Relaxed structures from a DFT study of interstitial H in amorphous In-Ga-Zn oxide (In:Ga:Zn = 1:2:1)

They can include metastable forms and reference structures, such as a clean host or a free molecule. Learned potentials proposed many of the starting structures, and made any amorphous part.

A periodic cell (Ga36HIn18O99Zn18, charge +1), relaxed in r2SCAN:
172
Lattice="12.9681 0 0 0 12.9681 0 0 0 12.9681" pbc="T T T"
Ga 5.767 10.669 0.041
O 0.097 1.493 0.094
Ga 11.531 8.491 0.125
Ga 1.223 6.293 0.228
O 2.705 7.544 0.23
O 2.264 12.577 0.329
O 12.733 4.977 0.45
O 11.674 10.314 0.439
O 5.199 5.22 0.499
Zn 2.594 3.561 0.682
O 6.849 9.265 0.667
Ga 8.497 10.122 0.846
In 11.144 1.502 0.937
O 0.033 7.684 0.864
O 9.782 8.303 1.023
O 3.352 1.839 1.095
O 7.341 11.744 1.118
O 4.785 11.865 1.059
O 7.709 3.682 1.151
Ga 9.207 6.408 1.238
Ga 1.497 1.072 1.319
O 2.273 5.267 1.381
Zn 3.816 6.45 1.402
O 1.775 10.13 1.427
O 9.141 1.178 1.527
Ga 6.534 5.019 1.732
O 7.498 6.57 1.798
H 10.007 8.566 1.937
O 11.772 12.767 2.038
Ga 12.861 4.17 2.097
Ga 0.807 8.804 2.135
O 1.102 2.732 2.227
O 11.3 3.144 2.244
Zn 6.391 8.156 2.232
O 6.327 1.433 2.266
Ga 11.333 11.03 2.326
Ga 6.077 12.554 2.302
Ga 7.943 2.257 2.36
O 10.487 5.949 2.403
O 9.498 10.564 2.377
In 2.943 11.603 2.362
Zn 4.451 1.902 2.691
O 4.636 7.546 2.754
O 1.335 12.903 2.804
O 12.169 9.418 2.916
O 4.338 0.028 3.326
O 1.765 7.847 3.361
O 6.195 4.669 3.477
Ga 12.673 0.145 3.761
O 8.745 2.994 3.843
O 3.638 3.238 3.786
O 0.418 4.775 3.814
O 7.328 8.774 3.817
Ga 10.611 2.829 3.931
Ga 3.483 8.436 3.866
O 3.614 10.305 3.921
O 6.746 11.8 3.861
In 1.658 3.014 4.246
Ga 10.649 6.085 4.176
In 8.383 10.602 4.202
O 11.231 1.207 4.447
Zn 0.697 6.641 4.364
O 11.695 11.504 4.381
Ga 4.816 4.27 4.668
Ga 11.669 9.467 4.722
O 11.821 7.348 4.836
O 0.889 1.198 4.999
O 10.961 4.361 4.967
In 7.725 4.325 5.098
O 9.058 6.374 5.116
O 9.87 9.37 5.141
In 5.129 12.267 5.068
Ga 7.598 7.613 5.16
O 6.013 3.165 5.568
O 3.359 8.275 5.734
Zn 10.559 12.763 5.736
O 6.745 6.123 5.875
Zn 3.041 10.189 5.892
O 4.055 5.266 6.034
O 1.614 11.466 6.051
Ga 1.946 0.333 6.171
O 8.777 11.498 6.181
O 1.553 3.586 6.301
In 12.628 4.498 6.29
O 0.854 6.358 6.335
O 12.691 9.437 6.281
O 3.736 0.271 6.445
O 9.416 1.194 6.648
O 4.903 10.726 6.642
O 6.16 0.387 6.669
Zn 2.757 6.713 6.67
O 7.6 8.707 6.674
Ga 9.176 9.708 6.898
O 8.784 4.116 6.956
Ga 0.126 11.064 7.04
Ga 5.455 5.82 7.157
In 12.305 7.586 7.15
In 9.334 6.22 7.254
O 11.592 12.035 7.292
In 5.519 2.404 7.382
Ga 9.996 2.716 7.363
O 11.851 2.811 7.382
Zn 5.833 9.171 7.374
In 8.03 0.025 7.632
O 11.39 5.655 7.631
O 10.215 8.134 7.65
Ga 2.473 3.919 7.845
Ga 4.964 12.259 7.76
O 1.19 0.642 7.869
O 5.199 7.399 8.018
O 5.961 4.441 8.202
O 3.704 2.623 8.371
O 2.719 5.673 8.404
Ga 0.097 2.004 8.53
O 9.169 10.335 8.676
O 7.02 1.943 8.813
O 0.97 10.956 8.757
Zn 10.592 11.759 8.868
O 6.523 12.102 8.931
O 1.198 3.373 9.139
In 7.711 3.969 9.148
O 3.752 11.943 9.116
Ga 1.995 12.481 9.136
O 9.717 3.08 9.219
O 12.669 8.259 9.175
Zn 10.728 4.783 9.319
O 8.928 5.783 9.306
O 5.908 9.498 9.455
O 9.232 12.96 9.502
In 10.33 8.662 9.736
Ga 5.397 7.765 9.828
O 12.213 1.454 10.094
Ga 0.229 9.893 10.056
Ga 2.943 5.972 10.207
In 7.73 10.402 10.231
O 11.376 10.463 10.266
Zn 4.75 10.87 10.337
In 6.52 0.684 10.438
O 3.628 7.679 10.414
O 1.99 0.674 10.53
In 3.277 2.492 10.456
Zn 12.72 6.835 10.533
In 10.132 1.542 10.598
O 11.951 5.001 10.688
O 8.526 8.519 10.697
O 4.074 4.623 10.782
Zn 0.62 4.062 10.986
O 6.306 6.667 10.952
Zn 8.296 6.653 11.076
O 7.139 4.095 11.23
O 1.387 6.053 11.246
O 4.758 1.267 11.297
Ga 0.389 0.74 11.434
O 1.396 9.543 11.408
O 11.296 7.79 11.463
O 6.444 11.591 11.473
O 12.953 11.912 11.552
O 7.993 1.516 11.701
Ga 5.608 5.105 11.654
O 1.947 3.113 11.887
Ga 2.984 8.707 11.869
O 4.321 9.963 11.985
Ga 11.156 11.384 11.953
O 10.561 0.18 12.219
O 9.179 10.889 12.226
O 10.164 3 12.266
Ga 8.334 3.339 12.421
Zn 11.057 4.799 12.443
O 9.268 5.668 12.53
Zn 3.935 0.404 12.785
Zn 1.185 11.03 12.799
In 8.545 12.899 12.925

A periodic cell (Ga36HIn18O99Zn18, charge +1), relaxed in HSE06:
172
Lattice="12.9681 0 0 0 12.9681 0 0 0 12.9681" pbc="T T T"
Ga 5.762 10.66 0.033
O 0.1 1.484 0.096
Ga 11.526 8.502 0.132
Ga 1.216 6.295 0.226
O 2.696 7.544 0.208
O 2.275 12.579 0.334
O 12.726 4.984 0.457
O 5.219 5.234 0.489
O 11.666 10.321 0.453
Zn 2.584 3.552 0.662
O 6.848 9.286 0.694
In 11.152 1.497 0.937
O 0.029 7.693 0.86
Ga 8.491 10.145 0.861
O 9.791 8.316 1.04
O 3.357 1.84 1.102
O 7.689 3.663 1.143
O 7.351 11.764 1.115
O 4.797 11.857 1.06
Ga 1.503 1.066 1.321
Ga 9.203 6.432 1.254
O 2.277 5.264 1.353
Zn 3.817 6.454 1.374
O 1.764 10.134 1.429
O 9.142 1.206 1.503
Ga 6.537 5.014 1.732
O 7.494 6.564 1.814
H 10.01 8.597 1.945
Ga 12.874 4.161 2.089
Ga 0.796 8.812 2.135
O 11.751 12.775 2.052
O 1.113 2.727 2.226
O 11.315 3.133 2.24
O 6.338 1.418 2.31
Zn 6.388 8.153 2.252
Ga 11.324 11.037 2.34
Ga 6.083 12.541 2.306
Ga 7.944 2.259 2.368
O 10.456 5.953 2.433
O 9.49 10.565 2.397
In 2.937 11.594 2.363
Zn 4.447 1.885 2.703
O 4.623 7.542 2.745
O 1.324 12.888 2.791
O 12.167 9.431 2.927
O 4.344 0.001 3.33
O 1.744 7.838 3.35
O 6.192 4.624 3.466
Ga 12.675 0.15 3.76
O 8.756 3.007 3.842
O 3.639 3.207 3.824
O 0.433 4.769 3.796
O 7.341 8.766 3.831
Ga 10.623 2.841 3.927
Ga 3.46 8.419 3.852
O 3.579 10.279 3.892
O 6.749 11.791 3.867
In 1.655 3.023 4.247
Ga 10.644 6.09 4.196
In 8.376 10.591 4.218
Zn 0.68 6.633 4.363
O 11.696 11.515 4.379
O 11.251 1.227 4.456
Ga 4.82 4.259 4.672
Ga 11.664 9.472 4.728
O 11.814 7.355 4.844
O 0.923 1.196 4.978
O 10.989 4.367 4.965
In 7.721 4.312 5.107
In 5.166 12.32 5.08
O 9.07 6.38 5.16
Ga 7.609 7.605 5.171
O 9.871 9.386 5.16
O 6.015 3.172 5.591
O 3.344 8.269 5.717
Zn 10.57 12.778 5.743
O 6.725 6.112 5.822
Zn 3.059 10.197 5.857
O 4.059 5.262 6.03
O 1.615 11.463 6.063
Ga 1.949 0.324 6.167
O 8.754 11.489 6.192
O 1.539 3.599 6.3
In 12.624 4.5 6.313
O 0.837 6.361 6.339
O 12.678 9.44 6.287
O 3.737 0.26 6.442
O 9.403 1.192 6.649
O 4.918 10.745 6.618
O 6.156 0.412 6.691
Zn 2.751 6.706 6.664
O 7.6 8.698 6.678
O 8.798 4.119 6.947
Ga 9.168 9.703 6.909
Ga 0.126 11.062 7.04
Ga 5.466 5.819 7.134
In 12.303 7.594 7.152
In 9.361 6.211 7.272
O 11.595 12.034 7.291
In 5.529 2.43 7.408
Ga 9.987 2.709 7.365
O 11.841 2.812 7.394
Zn 5.827 9.173 7.358
In 8.027 0.021 7.63
O 11.4 5.66 7.643
O 10.215 8.132 7.672
Ga 2.462 3.916 7.846
Ga 4.954 12.259 7.754
O 1.194 0.644 7.861
O 5.205 7.392 7.999
O 5.993 4.457 8.191
O 3.71 2.642 8.378
O 2.714 5.663 8.407
Ga 0.092 1.995 8.528
O 9.164 10.339 8.683
O 7.003 1.958 8.837
O 0.959 10.964 8.759
Zn 10.592 11.763 8.868
O 6.515 12.109 8.926
O 1.184 3.369 9.126
O 3.745 11.932 9.105
Ga 1.993 12.479 9.127
O 9.708 3.074 9.216
In 7.715 3.972 9.163
O 12.675 8.262 9.169
Zn 10.728 4.77 9.326
O 8.927 5.771 9.301
O 5.906 9.484 9.44
O 9.241 0.017 9.479
In 10.337 8.684 9.742
Ga 5.396 7.75 9.805
O 12.212 1.45 10.093
Ga 0.228 9.889 10.05
Ga 2.945 5.962 10.206
In 7.715 10.379 10.217
O 11.381 10.475 10.268
Zn 4.751 10.856 10.324
In 6.512 0.671 10.432
O 3.637 7.666 10.408
O 1.979 0.674 10.515
In 3.282 2.478 10.453
Zn 12.715 6.839 10.536
In 10.137 1.542 10.591
O 11.944 5.007 10.696
O 8.537 8.529 10.689
O 4.08 4.62 10.784
O 6.311 6.659 10.927
Zn 0.625 4.071 10.966
Zn 8.303 6.661 11.078
O 7.146 4.091 11.237
O 1.387 6.052 11.24
O 4.752 1.247 11.281
Ga 0.388 0.738 11.433
O 1.414 9.557 11.384
O 11.316 7.834 11.455
O 6.451 11.56 11.459
Ga 5.615 5.107 11.648
O 12.95 11.916 11.566
O 7.968 1.484 11.704
O 1.951 3.108 11.863
Ga 2.985 8.701 11.851
O 4.322 9.955 11.976
Ga 11.161 11.387 11.964
O 10.563 0.189 12.212
O 10.134 3 12.244
O 9.19 10.902 12.251
Ga 8.303 3.281 12.422
Zn 11.039 4.798 12.446
O 9.29 5.724 12.545
Zn 3.95 0.409 12.803
Zn 1.204 11.033 12.79
In 8.562 12.899 12.929

A periodic cell (Ga36HIn18O99Zn18, charge +1), relaxed in r2SCAN:
172
Lattice="12.9681 0 0 0 12.9681 0 0 0 12.9681" pbc="T T T"
O 0.089 1.447 0.125
Ga 11.429 8.377 0.112
Ga 5.838 10.702 0.084
Ga 1.218 6.307 0.227
O 2.694 7.569 0.211
O 2.262 12.601 0.302
O 11.683 10.233 0.353
O 12.734 4.973 0.46
O 5.218 5.214 0.497
Zn 2.59 3.555 0.672
O 6.872 9.249 0.665
O 9.707 8.235 0.794
Ga 8.647 9.81 0.774
In 11.171 1.452 0.942
O 0 7.684 0.863
O 3.355 1.835 1.114
O 7.288 11.761 1.149
O 4.751 11.859 1.072
O 7.715 3.642 1.186
Ga 9.209 6.489 1.222
Ga 1.51 1.073 1.331
O 2.292 5.272 1.345
O 1.798 10.126 1.341
Zn 3.825 6.461 1.365
O 9.092 1.04 1.728
Ga 6.547 5.024 1.736
O 7.496 6.57 1.812
Ga 12.839 4.149 2.093
Ga 0.81 8.835 2.084
Ga 11.298 10.926 2.071
O 1.112 2.739 2.221
Zn 6.385 8.159 2.229
O 11.556 12.71 2.228
O 6.282 1.441 2.325
O 11.294 3.08 2.253
O 9.469 10.625 2.29
Ga 6.042 12.553 2.312
H 9.372 0.374 2.382
O 10.454 5.871 2.373
In 2.914 11.586 2.36
Ga 7.842 2.312 2.462
Zn 4.406 1.895 2.732
O 4.634 7.527 2.746
O 1.236 12.841 2.741
O 12.272 9.615 2.957
O 1.746 7.858 3.316
O 4.305 0.013 3.356
O 6.231 4.6 3.469
O 3.639 3.267 3.8
O 0.404 4.782 3.789
Ga 3.467 8.423 3.844
O 7.308 8.788 3.822
Ga 12.689 0.099 3.86
O 8.755 2.974 3.894
O 3.589 10.283 3.894
O 6.776 11.851 3.875
Ga 10.633 2.845 3.968
Ga 10.641 6.126 4.131
In 1.658 3.057 4.247
In 8.389 10.598 4.151
Zn 0.682 6.653 4.323
O 11.236 1.221 4.494
Ga 4.84 4.275 4.678
Ga 11.716 9.5 4.726
O 11.822 7.392 4.769
O 12.035 11.599 4.889
O 0.971 1.212 4.963
O 10.965 4.401 4.96
In 7.743 4.339 5.134
O 9.068 6.397 5.123
O 9.911 9.447 5.109
In 5.17 12.317 5.096
Ga 7.595 7.622 5.157
O 6.031 3.166 5.582
O 3.352 8.268 5.713
O 6.727 6.131 5.843
Zn 3.054 10.186 5.883
Zn 10.599 12.829 5.867
O 4.061 5.274 6.031
O 1.714 11.523 6.096
Ga 2.01 0.389 6.186
O 8.794 11.518 6.181
O 1.542 3.608 6.307
In 12.617 4.511 6.304
O 0.846 6.363 6.292
O 12.72 9.441 6.289
O 3.802 0.374 6.475
O 4.921 10.754 6.634
O 6.209 0.387 6.694
O 9.387 1.221 6.704
Zn 2.748 6.71 6.651
O 7.625 8.718 6.668
Ga 0.034 11.2 6.8
Ga 9.193 9.739 6.88
O 8.805 4.142 6.986
In 12.337 7.606 7.142
Ga 5.455 5.838 7.155
In 9.363 6.247 7.26
In 5.517 2.393 7.386
Ga 9.988 2.726 7.425
O 11.84 2.832 7.414
Zn 5.855 9.196 7.375
O 11.621 12.201 7.456
O 10.241 8.162 7.626
O 11.408 5.679 7.651
In 8.047 12.961 7.676
Ga 4.969 12.274 7.779
O 1.221 0.699 7.86
Ga 2.464 3.927 7.856
O 5.229 7.421 8.015
O 5.967 4.455 8.192
O 3.712 2.653 8.38
O 2.712 5.688 8.402
Ga 0.085 1.998 8.552
O 9.175 10.347 8.671
O 0.921 10.973 8.655
O 7.025 1.966 8.827
Zn 10.603 11.749 8.94
O 6.502 12.123 8.97
O 3.737 11.932 9.107
Ga 1.957 12.44 9.089
O 1.198 3.373 9.151
In 7.707 3.991 9.155
O 12.726 8.206 9.158
O 9.707 3.082 9.281
Zn 10.735 4.788 9.331
O 8.947 5.791 9.31
O 5.917 9.514 9.461
O 9.21 12.931 9.598
In 10.338 8.634 9.726
Ga 5.422 7.772 9.83
Ga 0.284 9.86 9.944
O 12.202 1.49 10.141
Ga 2.95 5.976 10.208
In 7.742 10.394 10.229
O 11.416 10.404 10.253
Zn 4.757 10.897 10.342
In 3.259 2.458 10.445
O 3.658 7.672 10.427
O 1.983 0.64 10.493
In 6.545 0.74 10.462
Zn 12.738 6.786 10.507
O 8.51 8.483 10.639
In 10.117 1.535 10.665
O 11.949 4.952 10.713
O 4.05 4.606 10.801
O 6.316 6.639 10.937
Zn 0.628 4.035 10.998
Zn 8.307 6.638 11.089
O 7.123 4.058 11.234
O 4.756 1.263 11.302
O 1.394 6.023 11.251
O 1.483 9.612 11.306
Ga 0.419 0.756 11.438
O 11.298 7.704 11.41
O 6.542 11.64 11.514
Ga 5.6 5.087 11.647
O 12.918 11.948 11.568
O 8.019 1.527 11.782
O 1.921 3.032 11.898
Ga 3.026 8.741 11.863
Ga 11.158 11.347 11.902
O 4.396 9.975 11.988
O 9.192 10.793 12.185
O 10.5 0.122 12.312
O 10.197 2.941 12.378
Ga 8.395 3.479 12.448
Zn 11.066 4.777 12.468
O 9.196 5.522 12.548
Zn 1.238 11.047 12.708
Zn 3.951 0.402 12.797
In 8.445 12.738 12.809

A periodic cell (Ga36HIn18O99Zn18, charge +1), relaxed in HSE06:
172
Lattice="12.9681 0 0 0 12.9681 0 0 0 12.9681" pbc="T T T"
O 0.093 1.444 0.117
Ga 11.42 8.391 0.129
Ga 5.841 10.704 0.08
Ga 1.218 6.32 0.231
O 2.689 7.582 0.196
O 2.276 12.609 0.301
O 11.661 10.243 0.388
O 12.733 4.99 0.467
O 5.225 5.219 0.484
Zn 2.603 3.559 0.649
O 6.874 9.273 0.698
O 9.7 8.243 0.81
Ga 8.649 9.826 0.798
In 11.181 1.44 0.939
O 12.963 7.7 0.868
O 3.37 1.844 1.115
O 7.293 11.785 1.139
O 4.762 11.857 1.076
O 7.695 3.631 1.175
Ga 9.185 6.499 1.216
Ga 1.523 1.078 1.319
O 2.298 5.277 1.324
Zn 3.826 6.473 1.342
O 1.774 10.148 1.364
O 9.1 1.054 1.725
Ga 6.54 5.017 1.734
O 7.476 6.567 1.806
Ga 12.865 4.136 2.077
Ga 0.796 8.85 2.094
Ga 11.285 10.939 2.108
O 1.133 2.737 2.215
O 11.31 3.079 2.229
O 11.555 12.72 2.241
Zn 6.379 8.161 2.252
O 9.46 10.627 2.325
Ga 6.051 12.548 2.318
H 9.371 0.384 2.372
O 6.296 1.432 2.365
O 10.399 5.858 2.376
In 2.914 11.59 2.366
Ga 7.846 2.317 2.46
Zn 4.406 1.882 2.743
O 4.618 7.531 2.741
O 1.248 12.857 2.731
O 12.257 9.623 2.982
O 1.725 7.856 3.31
O 4.318 12.964 3.365
O 6.23 4.572 3.461
O 3.644 3.252 3.825
O 0.419 4.768 3.77
Ga 3.445 8.416 3.835
O 7.315 8.779 3.846
Ga 12.715 0.13 3.861
Ga 10.642 2.866 3.942
O 8.764 2.998 3.883
O 3.558 10.268 3.874
O 6.777 11.842 3.879
Ga 10.613 6.094 4.124
In 1.666 3.068 4.246
In 8.376 10.588 4.176
Zn 0.682 6.628 4.314
O 11.276 1.273 4.494
Ga 4.844 4.275 4.679
O 11.808 7.357 4.725
Ga 11.672 9.323 4.708
O 12.072 11.669 4.909
O 1.021 1.222 4.951
O 10.99 4.403 4.95
In 7.735 4.322 5.146
O 9.894 9.441 5.128
In 5.206 12.362 5.108
O 9.079 6.397 5.159
Ga 7.605 7.611 5.172
O 6.027 3.174 5.599
O 3.335 8.264 5.7
O 6.712 6.116 5.799
Zn 3.075 10.194 5.862
Zn 10.652 12.884 5.874
O 4.067 5.279 6.026
O 1.716 11.513 6.112
Ga 2.015 0.372 6.187
O 8.741 11.478 6.203
O 1.531 3.64 6.303
In 12.61 4.512 6.319
O 0.822 6.378 6.292
O 12.678 9.416 6.259
O 3.804 0.356 6.476
Zn 2.741 6.704 6.645
O 4.941 10.77 6.617
O 6.206 0.415 6.71
O 9.38 1.207 6.706
O 7.633 8.68 6.694
Ga 12.959 11.198 6.694
Ga 9.183 9.725 6.902
O 8.823 4.142 6.973
Ga 5.467 5.842 7.134
In 12.365 7.614 7.2
In 9.396 6.241 7.271
In 5.527 2.418 7.408
Ga 9.978 2.714 7.426
O 11.828 2.833 7.423
Zn 5.861 9.203 7.368
O 11.614 12.177 7.456
O 11.425 5.683 7.661
O 10.259 8.157 7.657
In 8.041 12.941 7.666
O 1.221 0.706 7.85
Ga 4.953 12.28 7.774
Ga 2.449 3.924 7.86
O 5.229 7.418 7.999
O 5.996 4.473 8.177
O 3.716 2.671 8.383
O 2.694 5.682 8.405
Ga 0.076 1.986 8.552
O 9.17 10.336 8.693
O 0.905 10.972 8.651
O 7.012 1.988 8.842
Zn 10.604 11.743 8.946
O 6.484 12.14 8.967
O 1.181 3.366 9.141
O 3.725 11.922 9.096
Ga 1.942 12.426 9.068
In 7.711 3.994 9.159
O 12.742 8.213 9.184
O 9.7 3.074 9.276
Zn 10.741 4.768 9.334
O 8.951 5.777 9.298
O 5.926 9.504 9.454
O 9.213 12.947 9.572
In 10.344 8.652 9.747
Ga 5.418 7.764 9.81
Ga 0.289 9.88 9.949
O 12.189 1.476 10.136
Ga 2.952 5.972 10.206
In 7.738 10.367 10.239
O 11.417 10.412 10.272
Zn 4.768 10.896 10.326
In 3.257 2.433 10.435
O 3.663 7.666 10.421
O 1.96 0.637 10.468
In 6.547 0.739 10.451
Zn 12.733 6.793 10.537
In 10.108 1.53 10.659
O 11.946 4.958 10.72
O 8.525 8.483 10.653
O 4.055 4.608 10.792
O 6.312 6.636 10.916
Zn 0.64 4.047 10.983
Zn 8.302 6.632 11.074
O 7.131 4.066 11.231
O 4.752 1.241 11.278
O 1.399 6.025 11.253
O 1.496 9.626 11.302
Ga 0.409 0.745 11.43
O 11.3 7.731 11.423
O 6.559 11.619 11.504
Ga 5.601 5.089 11.637
O 12.91 11.945 11.591
O 8.011 1.511 11.77
Ga 3.033 8.745 11.847
O 1.936 3.035 11.877
Ga 11.157 11.345 11.926
O 4.403 9.977 11.979
O 9.197 10.801 12.21
O 10.495 0.127 12.311
O 10.182 2.935 12.364
Ga 8.393 3.485 12.446
Zn 11.064 4.767 12.475
O 9.192 5.526 12.552
Zn 1.257 11.054 12.71
Zn 3.971 0.41 12.813
In 8.448 12.742 12.8

A periodic cell (Ga36HIn18O99Zn18, charge -1), relaxed in r2SCAN:
172
Lattice="12.9681 0 0 0 12.9681 0 0 0 12.9681" pbc="T T T"
Ga 11.327 8.373 0.078
Ga 5.774 10.75 0.066
O 0.047 1.494 0.198
O 2.62 7.559 0.237
Ga 1.125 6.295 0.278
O 11.594 10.216 0.306
O 2.2 12.653 0.321
O 4.931 4.958 0.452
O 12.639 4.972 0.559
Zn 2.71 3.637 0.743
O 6.804 9.322 0.671
Ga 8.569 9.89 0.733
O 9.596 8.267 0.753
O 12.872 7.695 0.855
In 11.125 1.425 1.052
O 7.608 3.658 1.124
O 6.99 6.626 1.132
Ga 8.823 6.589 1.064
O 7.22 11.81 1.065
O 4.696 11.893 1.082
O 3.354 1.862 1.178
Ga 1.5 1.152 1.377
Zn 3.747 6.452 1.39
O 1.736 10.154 1.378
O 2.176 5.302 1.458
O 9.118 1.146 1.58
Ga 6.377 4.979 1.627
Ga 11.253 10.917 2.03
Ga 0.74 8.84 2.075
O 11.768 12.627 2.146
Zn 6.314 8.145 2.196
O 9.428 10.661 2.243
O 6.308 1.447 2.345
O 1.096 2.781 2.306
Ga 12.792 4.175 2.252
Ga 6.042 12.571 2.304
Ga 7.923 2.279 2.354
O 11.267 3.081 2.381
In 2.909 11.609 2.37
O 4.553 7.545 2.743
Zn 4.456 1.911 2.764
O 9.145 6.12 2.757
O 1.359 12.948 2.84
O 12.192 9.591 2.922
H 11.633 5.701 2.953
O 1.657 7.844 3.311
O 4.329 0.025 3.381
O 6.198 4.756 3.412
O 7.401 8.727 3.712
O 3.673 3.283 3.825
Ga 3.376 8.421 3.841
O 6.739 11.778 3.846
Ga 12.737 0.019 3.86
O 8.717 2.941 3.868
Ga 10.532 6.467 3.856
O 3.52 10.273 3.886
Ga 10.566 2.641 4.043
O 0.405 4.661 4.048
In 8.395 10.605 4.118
In 1.712 2.976 4.322
Zn 0.581 6.628 4.32
O 11.193 0.987 4.417
Ga 4.872 4.347 4.654
O 11.791 7.526 4.756
Ga 11.766 9.547 4.752
O 12.17 11.512 4.905
In 7.823 4.44 5.019
O 0.914 1.195 5.074
Ga 7.705 7.641 5.119
O 9.931 9.524 5.109
In 5.217 12.38 5.113
O 9.212 6.457 5.259
O 10.857 3.792 5.449
O 6.087 3.267 5.547
O 3.318 8.281 5.709
O 6.748 6.189 5.751
Zn 3.091 10.207 5.887
Zn 10.574 12.773 5.874
O 4.093 5.325 6.026
O 1.771 11.54 6.194
O 8.811 11.59 6.187
Ga 2.021 0.408 6.266
In 12.688 4.472 6.284
O 0.834 6.373 6.277
O 12.78 9.429 6.332
O 1.626 3.557 6.392
O 3.825 0.418 6.493
Zn 2.736 6.705 6.637
O 7.618 8.815 6.579
O 4.942 10.802 6.633
O 6.24 0.454 6.672
O 9.483 1.296 6.682
Ga 0.076 11.183 6.834
Ga 9.191 9.8 6.876
O 8.701 4.212 6.997
Ga 10.131 2.91 7.118
Ga 5.528 5.876 7.107
In 12.341 7.611 7.163
In 5.564 2.475 7.35
In 9.42 6.244 7.326
Zn 5.878 9.234 7.371
O 11.617 12.14 7.442
O 11.46 5.692 7.65
O 10.248 8.21 7.645
In 8.091 0.154 7.685
O 11.956 2.979 7.685
Ga 4.993 12.323 7.788
O 1.244 0.709 7.945
Ga 2.538 3.931 7.914
O 5.255 7.446 7.988
O 5.994 4.515 8.193
O 3.788 2.655 8.402
O 2.665 5.72 8.401
Ga 0.176 2.035 8.688
O 9.138 10.354 8.684
O 0.924 10.976 8.716
O 7.014 1.972 8.824
Zn 10.588 11.741 8.932
O 6.546 12.163 8.93
In 7.77 3.99 9.104
O 3.75 11.965 9.117
O 9.716 3.069 9.169
O 12.772 8.183 9.176
Ga 1.959 12.437 9.163
O 1.365 3.351 9.307
Zn 10.871 4.63 9.263
O 9.005 5.805 9.347
O 5.869 9.528 9.452
O 9.244 12.96 9.569
In 10.259 8.638 9.735
Ga 5.375 7.78 9.814
Ga 0.255 9.84 9.969
O 12.248 1.533 10.239
Ga 2.885 5.991 10.21
In 7.696 10.447 10.234
O 11.387 10.391 10.251
O 3.604 7.687 10.419
Zn 4.703 10.888 10.366
In 6.501 0.737 10.467
In 3.226 2.484 10.473
Zn 12.694 6.756 10.499
O 1.973 0.637 10.572
In 10.13 1.585 10.617
O 4 4.616 10.728
O 11.968 4.918 10.737
O 8.429 8.509 10.653
O 6.235 6.639 10.938
Zn 8.237 6.625 11.038
Zn 0.631 4.016 11.147
O 7.085 4.084 11.193
O 4.735 1.304 11.336
O 1.357 6.027 11.302
O 11.245 7.693 11.379
O 1.43 9.603 11.351
O 6.368 11.628 11.443
Ga 0.406 0.744 11.542
Ga 5.534 5.062 11.627
O 12.901 11.937 11.579
O 7.987 1.531 11.726
Ga 2.969 8.721 11.882
Ga 11.115 11.376 11.876
O 1.965 3.053 12.022
O 4.306 9.975 12.018
O 9.113 10.883 12.152
O 10.537 0.16 12.269
O 10.142 2.988 12.313
Ga 8.325 3.424 12.407
Zn 11.007 4.786 12.467
O 9.175 5.572 12.508
Zn 1.209 11.062 12.737
Zn 3.903 0.448 12.819
In 8.524 12.884 12.945
